Relaxed structures from a DFT study of the aqueous equilibrium C6H6O ⇌ C6H5O⁻ + H⁺; ligand, in any protonation state: phenolate

They can include metastable forms and fragments. Learned potentials proposed many of the starting structures.

A dissolved species (6 C, 6 H and 1 O atoms, singlet), relaxed in B3LYP-D4 in a continuum of water:
13
pbc="F F F"
O 0.98 1.365 -1.854
C 0.436 0.626 -0.84
C -0.779 1.061 -0.295
C -1.369 0.334 0.743
C -0.757 -0.823 1.242
C 0.456 -1.248 0.691
C 1.057 -0.53 -0.348
H -1.25 1.964 -0.689
H -2.317 0.678 1.164
H -1.223 -1.387 2.053
H 0.945 -2.149 1.07
H 2.006 -0.858 -0.782
H 1.814 0.968 -2.153

A dissolved species with 12 outer waters (6 C, 30 H and 13 O atoms, singlet), relaxed in B3LYP-D4 in a continuum of water:
49
pbc="F F F"
O -1.284 -1.832 0.322
C -1.897 -2.898 0.912
C -3.129 -2.681 1.544
C -3.787 -3.747 2.163
C -3.227 -5.03 2.157
C -1.997 -5.237 1.522
C -1.327 -4.179 0.9
H -3.559 -1.677 1.543
H -4.747 -3.571 2.655
H -3.744 -5.861 2.642
H -1.548 -6.234 1.51
H -0.366 -4.34 0.406
H -0.42 -2.065 -0.149
O 2.833 -0.705 0.165
H 3.146 -0.032 -0.487
H 2.382 -0.167 0.856
O -1.113 0.644 1.607
H -1.196 -0.245 1.198
H -1.398 1.267 0.9
O 0.907 -2.207 -1.044
H 1.62 -1.66 -0.62
H 0.645 -1.711 -1.853
O 2.377 3.042 0.328
H 2.085 2.381 1
H 2.771 3.798 0.822
O 1.478 1.611 -3.334
H 1.031 2.275 -2.765
H 0.906 0.81 -3.294
O -2.326 -0.178 -1.707
H -2.212 0.725 -1.33
H -2.105 -0.779 -0.965
O 1.524 0.996 1.955
H 0.537 0.872 1.872
H 1.719 0.978 2.904
O 0.413 3.431 -1.482
H 1.128 3.373 -0.791
H 0.358 4.367 -1.73
O -1.847 2.283 -0.514
H -2.542 2.949 -0.402
H -1.057 2.767 -0.871
O -0.091 -0.679 -3.153
H -0.326 -1.108 -3.99
H -0.955 -0.474 -2.701
O 3.582 1.357 -1.537
H 3.282 2.032 -0.888
H 2.885 1.385 -2.236
O 3.516 5.221 1.601
H 4.191 4.974 2.254
H 2.881 5.758 2.101

A dissolved species with 12 outer waters (6 C, 30 H and 13 O atoms, singlet), relaxed in B3LYP-D4 in a continuum of water:
49
pbc="F F F"
O -0.832 -0.516 0.379
C -1.967 -1.253 0.566
C -3.025 -0.664 1.271
C -4.205 -1.384 1.475
C -4.337 -2.688 0.983
C -3.274 -3.268 0.282
C -2.088 -2.558 0.068
H -2.912 0.353 1.653
H -5.027 -0.92 2.026
H -5.261 -3.248 1.145
H -3.364 -4.285 -0.108
H -1.259 -3.008 -0.481
H -0.108 -1.027 -0.094
O 2.951 1.723 -1.446
H 3.751 2.043 -1.889
H 2.484 1.134 -2.103
O -1.265 1.959 -0.817
H -0.429 2.481 -0.747
H -1.069 1.098 -0.384
O 0.277 3.433 2.089
H 0.633 3.534 1.178
H -0.698 3.423 1.954
O 1.574 0.025 -3.025
H 0.683 0.41 -3.205
H 1.424 -0.654 -2.33
O 2.324 -4.029 -0.12
H 3.01 -3.544 0.404
H 1.816 -4.534 0.532
O 2.934 0.01 0.737
H 2.223 0.352 1.339
H 3.049 0.683 0.028
O -2.434 3.165 1.396
H -2.88 3.987 1.143
H -2.141 2.759 0.545
O -0.909 1.191 -3.439
H -1.133 1.471 -2.517
H -1.598 0.553 -3.682
O 0.815 0.73 2.313
H 0.135 0.32 1.741
H 0.622 1.699 2.277
O 1.264 -1.58 -0.782
H 1.911 -1.06 -0.242
H 1.514 -2.521 -0.619
O 1.051 3.455 -0.591
H 1.062 4.266 -1.122
H 1.799 2.898 -0.929
O 4.117 -2.437 1.23
H 5.015 -2.448 0.866
H 3.777 -1.529 1.05

A dissolved species with 12 outer waters (6 C, 30 H and 13 O atoms, singlet), relaxed in B3LYP-D4 in a continuum of water:
49
pbc="F F F"
O 0.927 -0.419 1.407
C 0.366 -0.897 2.555
C -0.402 -0.013 3.326
C -1.01 -0.469 4.499
C -0.856 -1.798 4.91
C -0.086 -2.671 4.134
C 0.527 -2.23 2.957
H -0.514 1.023 2.998
H -1.608 0.224 5.097
H -1.332 -2.151 5.828
H 0.043 -3.712 4.445
H 1.126 -2.91 2.348
H 1.483 -1.096 0.901
O 1.902 0.97 -3.536
H 2.236 1.604 -4.188
H 1.247 1.468 -2.98
O 0.148 -2.317 -1.868
H 0.418 -2.045 -2.78
H -0.333 -1.539 -1.498
O -3.032 0.882 0.916
H -2.728 0.713 1.821
H -2.317 0.506 0.342
O 2.33 -1.92 -0.207
H 2.802 -1.169 -0.644
H 1.605 -2.154 -0.837
O 1.003 -1.484 -4.34
H 1.302 -0.565 -4.128
H 0.286 -1.376 -4.983
O 3.496 0.348 -1.296
H 3.035 0.532 -2.145
H 3.085 0.981 -0.669
O 0.238 2.089 -1.733
H 0.822 2.214 -0.951
H -0.368 2.872 -1.763
O 1.947 1.95 0.444
H 1.56 1.214 0.971
H 2.208 2.632 1.08
O -3.113 3.566 0.399
H -4.047 3.791 0.272
H -3.105 2.594 0.598
O -0.973 -0.098 -0.617
H -0.337 -0.198 0.125
H -0.622 0.688 -1.105
O -1.558 4.134 -1.774
H -1.17 5.008 -1.614
H -2.138 3.961 -0.988
O -1.371 -4.607 -1.803
H -2.265 -4.362 -2.082
H -0.855 -3.765 -1.845

A dissolved species (6 C, 5 H and 1 O atoms, charge -1, singlet), relaxed in B3LYP-D4 in a continuum of water:
12
pbc="F F F"
O 0.394 1.303 -2.379
C 0.206 0.68 -1.243
C -1.074 0.628 -0.608
C -1.268 -0.036 0.603
C -0.207 -0.686 1.253
C 1.06 -0.651 0.652
C 1.267 0.01 -0.559
H -1.914 1.129 -1.1
H -2.267 -0.048 1.052
H -0.365 -1.206 2.201
H 1.904 -1.151 1.139
H 2.264 0.027 -1.011

A dissolved species with 12 outer waters (6 C, 29 H and 13 O atoms, charge -1, singlet), relaxed in B3LYP-D4 in a continuum of water:
48
pbc="F F F"
O -0.172 0.184 0.589
C -0.155 -0.261 1.849
C -1.314 -0.812 2.443
C -1.283 -1.304 3.75
C -0.104 -1.262 4.505
C 1.049 -0.713 3.929
C 1.028 -0.217 2.622
H -2.237 -0.848 1.859
H -2.194 -1.727 4.185
H -0.083 -1.65 5.526
H 1.979 -0.67 4.503
H 1.931 0.209 2.177
O 1.163 -1.107 -2.818
H 1.588 -0.457 -2.208
H 0.695 -1.695 -2.184
O -0.204 -2.259 -0.673
H -0.215 -1.344 -0.293
H 0.432 -2.728 -0.084
O -2.372 3.189 -1.217
H -2.551 2.226 -1.158
H -1.753 3.267 -1.975
O 2.06 0.559 -0.806
H 1.249 0.428 -0.231
H 2.053 1.519 -1.028
O -0.299 2.919 0.69
H -1.068 3.113 0.108
H -0.244 1.93 0.677
O -1.066 0.464 -3.361
H -1.55 0.414 -2.502
H -0.269 -0.105 -3.23
O 3.691 -1.453 0.046
H 4.111 -1.833 -0.74
H 3.187 -0.67 -0.287
O 1.614 3.268 -1.299
H 0.99 3.245 -0.533
H 1.01 3.244 -2.075
O -2.374 0.394 -0.899
H -2.76 -0.508 -0.895
H -1.592 0.325 -0.279
O -2.938 -2.379 -0.863
H -1.964 -2.489 -0.736
H -3.336 -2.69 -0.036
O -0.398 3.064 -3.244
H -0.455 3.482 -4.116
H -0.599 2.097 -3.386
O 1.765 -3.14 1.096
H 1.473 -2.653 1.884
H 2.481 -2.569 0.721

A dissolved species with 12 outer waters (6 C, 29 H and 13 O atoms, charge -1, singlet), relaxed in B3LYP-D4 in a continuum of water:
48
pbc="F F F"
O 0.179 -0.879 0.714
C 0.01 -1.899 1.559
C -0.862 -1.789 2.668
C -1.034 -2.858 3.551
C -0.348 -4.064 3.359
C 0.518 -4.184 2.264
C 0.696 -3.122 1.374
H -1.398 -0.848 2.821
H -1.714 -2.747 4.401
H -0.485 -4.897 4.053
H 1.062 -5.119 2.099
H 1.372 -3.219 0.52
O 1.314 -0.717 -1.694
H 0.932 -0.885 -0.785
H 2.267 -0.528 -1.54
O 3.881 0.101 -0.863
H 3.528 0.016 0.058
H 3.824 1.065 -1.026
O 3.212 2.879 -0.933
H 3.523 3.656 -1.421
H 2.313 2.666 -1.298
O -2.135 -1.079 -0.752
H -1.296 -0.999 -0.231
H -1.83 -1.079 -1.684
O 0.738 2.026 -1.613
H 0.936 1.069 -1.753
H 0.33 2.025 -0.713
O -2.881 1.55 -0.612
H -2.722 0.571 -0.609
H -2.525 1.817 -1.493
O -0.467 1.709 0.886
H -0.282 0.727 0.919
H -1.363 1.781 0.492
O 2.043 2.79 1.65
H 2.499 2.963 0.799
H 1.12 2.58 1.395
O -0.925 -0.783 -3.289
H -0.901 -1.438 -4.002
H -0.029 -0.797 -2.878
O -1.617 1.965 -3.085
H -0.761 2.146 -2.632
H -1.524 1.018 -3.322
O -5.53 2.205 -0.334
H -5.974 1.925 -1.148
H -4.583 1.952 -0.466
O 2.632 0.025 1.599
H 2.502 0.992 1.722
H 1.754 -0.288 1.271

A dissolved species with 12 outer waters (6 C, 29 H and 13 O atoms, charge -1, singlet), relaxed in B3LYP-D4 in a continuum of water:
48
pbc="F F F"
O -0.495 -0.322 0.927
C -0.383 -0.881 2.136
C -1.381 -0.697 3.121
C -1.257 -1.283 4.383
C -0.141 -2.067 4.704
C 0.853 -2.257 3.735
C 0.74 -1.675 2.47
H -2.254 -0.086 2.876
H -2.044 -1.125 5.127
H -0.048 -2.523 5.692
H 1.731 -2.867 3.968
H 1.518 -1.828 1.718
O 1.659 0.317 -0.455
H 0.874 -0.002 0.088
H 2.255 -0.46 -0.581
O -0.855 -2.495 -0.7
H -0.687 -1.699 -0.134
H -1.472 -2.163 -1.394
O -0.34 2.395 1.396
H 0.629 2.549 1.341
H -0.428 1.419 1.256
O 3.289 -1.879 -0.772
H 2.65 -2.55 -1.128
H 3.951 -1.764 -1.47
O -2.716 0.522 -0.377
H -2.386 1.389 -0.698
H -1.963 0.184 0.18
O -1.352 2.928 -1.091
H -0.677 2.5 -1.669
H -0.97 2.846 -0.18
O 0.573 1.558 -2.563
H 1.253 2.113 -2.973
H 1.033 1.073 -1.82
O 1.395 -3.638 -1.619
H 0.548 -3.204 -1.319
H 1.33 -3.681 -2.585
O 2.437 2.51 0.928
H 2.981 2.256 1.688
H 2.277 1.667 0.429
O -2.592 -1.253 -2.482
H -1.956 -0.869 -3.129
H -2.694 -0.561 -1.782
O -0.713 -0.177 -4.242
H -0.199 0.441 -3.666
H -0.077 -0.861 -4.504
O -1.615 5.572 -1.782
H -0.786 6.003 -1.527
H -1.495 4.624 -1.524
